Relaxed crystal structures

BaPb2As2 (R-3m), relaxed in vdW-DF3-opt2:
{"group": "R-3m", "cell": {"a": 4.396, "c": 28.592}, "sites": [["Ba", "3a", 0, 0, 0], ["Pb", "6c", 0, 0, 0.2127], ["As", "6c", 0, 0, 0.4048]]}

BaPbI (R-3m), relaxed in vdW-DF3-opt2:
{"group": "R-3m", "cell": {"a": 4.888, "c": 38.843}, "sites": [["Ba", "6c", 0, 0, 0.2556], ["Pb", "6c", 0, 0, 0.3516], ["I", "6c", 0, 0, 0.1261]]}

PbHfN2 (P-3m1), relaxed in vdW-DF3-opt2:
{"group": "P-3m1", "cell": {"a": 3.508, "c": 12.007}, "sites": [["Hf", "2d", "1/3", "2/3", 0.1103], ["N", "2d", "1/3", "2/3", 0.9286], ["N", "2c", 0, 0, 0.2439], ["Pb", "2d", "1/3", "2/3", 0.648]]}

Ba2Pb2As2O (R-3m), relaxed in vdW-DF3-opt2:
{"group": "R-3m", "cell": {"a": 4.24, "c": 38.626}, "sites": [["O", "3a", 0, 0, 0], ["Ba", "6c", 0, 0, 0.2952], ["As", "6c", 0, 0, 0.4261], ["Pb", "6c", 0, 0, 0.1306]]}

Tl2Pb2O3 (R-3m), relaxed in vdW-DF3-opt2:
{"group": "R-3m", "cell": {"a": 3.654, "c": 36.789}, "sites": [["O", "3a", 0, 0, 0], ["Pb", "6c", 0, 0, 0.2919], ["O", "6c", 0, 0, 0.4158], ["Tl", "6c", 0, 0, 0.1227]]}

Ba2Pb4(OH)2S5 (R-3m), relaxed in vdW-DF3-opt2:
{"group": "R-3m", "cell": {"a": 4.247, "c": 67.062}, "sites": [["S", "3a", 0, 0, 0], ["Pb", "6c", 0, 0, 0.3079], ["S", "6c", 0, 0, 0.3842], ["Pb", "6c", 0, 0, 0.0764], ["S", "6c", 0, 0, 0.231], ["Ba", "6c", 0, 0, 0.4642], ["O", "6c", 0, 0, 0.1482], ["H", "6c", 0, 0, 0.1627]]}

Sr2Pb4(OH)2S5 (C2), relaxed in vdW-DF3-opt2:
{"group": "C2", "cell": {"a": 7.203, "b": 4.154, "c": 21.902, "beta": 99.76}, "sites": [["Sr", "4c", 0.0407, 0, 0.4058], ["Pb", "4c", 0.125, 0.4983, 0.2427], ["Pb", "4c", 0.2083, 0.9979, 0.0808], ["O", "4c", 0.2487, 0.4718, 0.4568], ["H", "4c", 0.2396, 0.6356, 0.4892], ["S", "2a", 0, 0.4976, 0], ["S", "4c", 0.0831, 0.9976, 0.8383], ["S", "4c", 0.1652, 0.4976, 0.6747]]}

Ba2Pb4(OH)2S5 (C2), relaxed in vdW-DF3-opt2:
{"group": "C2", "cell": {"a": 7.388, "b": 4.244, "c": 22.123, "beta": 99.49}, "sites": [["Ba", "4c", 0.0323, 0, 0.401], ["Pb", "4c", 0.1168, 0.4987, 0.2343], ["Pb", "4c", 0.2055, 0.9987, 0.078], ["O", "4c", 0.235, 0.4785, 0.4568], ["H", "4c", 0.24, 0.6435, 0.4889], ["S", "2a", 0, 0.4982, 0], ["S", "4c", 0.0887, 0.9981, 0.844], ["S", "4c", 0.1764, 0.4981, 0.6861]]}

Sr6Pb12(OH)4S15I2 (C2/m), relaxed in vdW-DF3-opt2:
{"group": "C2/m", "cell": {"a": 7.282, "b": 12.579, "c": 23.713, "beta": 98.94}, "sites": [["S", "2a", 0, 0, 0], ["S", "4g", 0, 0.3332, 0], ["Pb", "4i", 0.705, 0, 0.0736], ["Pb", "8j", 0.7038, 0.3336, 0.0736], ["S", "4i", 0.413, 0, 0.1475], ["S", "8j", 0.4062, 0.3312, 0.1473], ["Pb", "4i", 0.1132, 0, 0.2219], ["Pb", "8j", 0.1124, 0.3335, 0.2208], ["S", "4i", 0.8292, 0, 0.2966], ["S", "8j", 0.8125, 0.3403, 0.2968], ["Sr", "4i", 0.5494, 0, 0.3715], ["Sr", "8j", 0.509, 0.3204, 0.3698], ["O", "8j", 0.2104, 0.3307, 0.4108], ["H", "8j", 0.2314, 0.3422, 0.452], ["I", "4i", 0.2305, 0, 0.4603]]}

Sr6Pb12(OH)4S15Br2 (C2/m), relaxed in vdW-DF3-opt2:
{"group": "C2/m", "cell": {"a": 7.255, "b": 12.573, "c": 23.116, "beta": 99.33}, "sites": [["S", "2a", 0, 0, 0], ["S", "4g", 0, 0.3332, 0], ["Pb", "4i", 0.7065, 0, 0.0758], ["Pb", "8j", 0.7052, 0.3334, 0.0758], ["S", "4i", 0.4154, 0, 0.1519], ["S", "8j", 0.4096, 0.3315, 0.1516], ["Pb", "4i", 0.1178, 0, 0.2283], ["Pb", "8j", 0.1166, 0.3335, 0.2274], ["S", "4i", 0.8326, 0, 0.3053], ["S", "8j", 0.8203, 0.3401, 0.3054], ["Sr", "4i", 0.5557, 0, 0.3836], ["Sr", "8j", 0.518, 0.3222, 0.3801], ["O", "8j", 0.2198, 0.3283, 0.4229], ["H", "8j", 0.2388, 0.3433, 0.4649], ["Br", "4i", 0.2337, 0, 0.4605]]}

Sr2Pb4(OH)2S5 (R-3m), relaxed in r2SCAN+rVV10:
{"group": "R-3m", "cell": {"a": 4.131, "c": 66.476}, "sites": [["S", "3a", 0, 0, 0], ["Pb", "6c", 0, 0, 0.307], ["S", "6c", 0, 0, 0.386], ["Pb", "6c", 0, 0, 0.0791], ["S", "6c", 0, 0, 0.2274], ["Sr", "6c", 0, 0, 0.4659], ["O", "6c", 0, 0, 0.1484], ["H", "6c", 0, 0, 0.1629]]}

Sr6Pb12(OH)4S15Br2 (C2/m), relaxed in vdW-DF3-opt2:
{"group": "C2/m", "cell": {"a": 21.769, "b": 4.179, "c": 23.352, "beta": 102.26}, "sites": [["S", "2a", 0, 0, 0], ["S", "4i", 0.3338, 0, 0.0009], ["Pb", "4i", 0.2385, 0, 0.0752], ["Pb", "4i", 0.5731, 0, 0.0763], ["Pb", "4i", 0.9072, 0, 0.0762], ["S", "4i", 0.146, 0, 0.1518], ["S", "4i", 0.4804, 0, 0.1524], ["S", "4i", 0.8112, 0, 0.1513], ["Pb", "4i", 0.0536, 0, 0.229], ["Pb", "4i", 0.3839, 0, 0.226], ["Pb", "4i", 0.7192, 0, 0.2288], ["S", "4i", 0.2936, 0, 0.3037], ["S", "4i", 0.625, 0, 0.3095], ["S", "4i", 0.9576, 0, 0.3036], ["Sr", "4i", 0.2057, 0, 0.3819], ["Sr", "4i", 0.5233, 0, 0.3776], ["Sr", "4i", 0.8666, 0, 0.3857], ["Br", "4i", 0.1037, 0, 0.4627], ["O", "4i", 0.4302, 0, 0.422], ["O", "4i", 0.7642, 0, 0.4241], ["H", "4i", 0.4355, 0, 0.4646], ["H", "4i", 0.7827, 0, 0.466]]}

Sr6Pb12(OH)4S15Br2 (Cm), relaxed in vdW-DF3-opt2:
{"group": "Cm", "cell": {"a": 7.242, "b": 12.544, "c": 23.018, "beta": 96.03}, "sites": [["S", "2a", 0, 0, 0], ["S", "4b", -0.0003, 0.3334, -0.0006], ["Pb", "2a", 0.3573, 0, 0.0712], ["Pb", "4b", 0.3569, 0.3332, 0.0712], ["S", "2a", 0.72, 0, 0.1517], ["S", "4b", 0.7158, 0.3347, 0.1517], ["Pb", "2a", 0.0741, 0, 0.2221], ["Pb", "4b", 0.0748, 0.3333, 0.2244], ["S", "2a", 0.4462, 0, 0.3065], ["S", "4b", 0.4301, 0.328, 0.3065], ["Sr", "2a", 0.8107, 0, 0.377], ["Sr", "4b", 0.7832, 0.3425, 0.377], ["O", "2a", 0.1412, 0, 0.4232], ["H", "2a", 0.1554, 0, 0.4657], ["Br", "4b", 0.1537, 0.3333, 0.4611], ["Pb", "2a", 0.6392, 0, 0.9193], ["Pb", "4b", 0.6399, 0.3333, 0.9193], ["S", "2a", 0.2826, 0, 0.848], ["S", "4b", 0.2823, 0.3333, 0.8476], ["Pb", "2a", 0.9219, 0, 0.7673], ["Pb", "4b", 0.9224, 0.3332, 0.7673], ["S", "2a", 0.5672, 0, 0.6945], ["S", "4b", 0.5633, 0.3321, 0.6945], ["Sr", "2a", 0.2052, 0, 0.6164], ["Sr", "4b", 0.2036, 0.3333, 0.6117], ["O", "2a", 0.8662, 0, 0.5761], ["O", "4b", 0.8545, 0.3372, 0.5761], ["H", "2a", 0.833, 0, 0.5339], ["H", "4b", 0.8499, 0.3276, 0.5339]]}
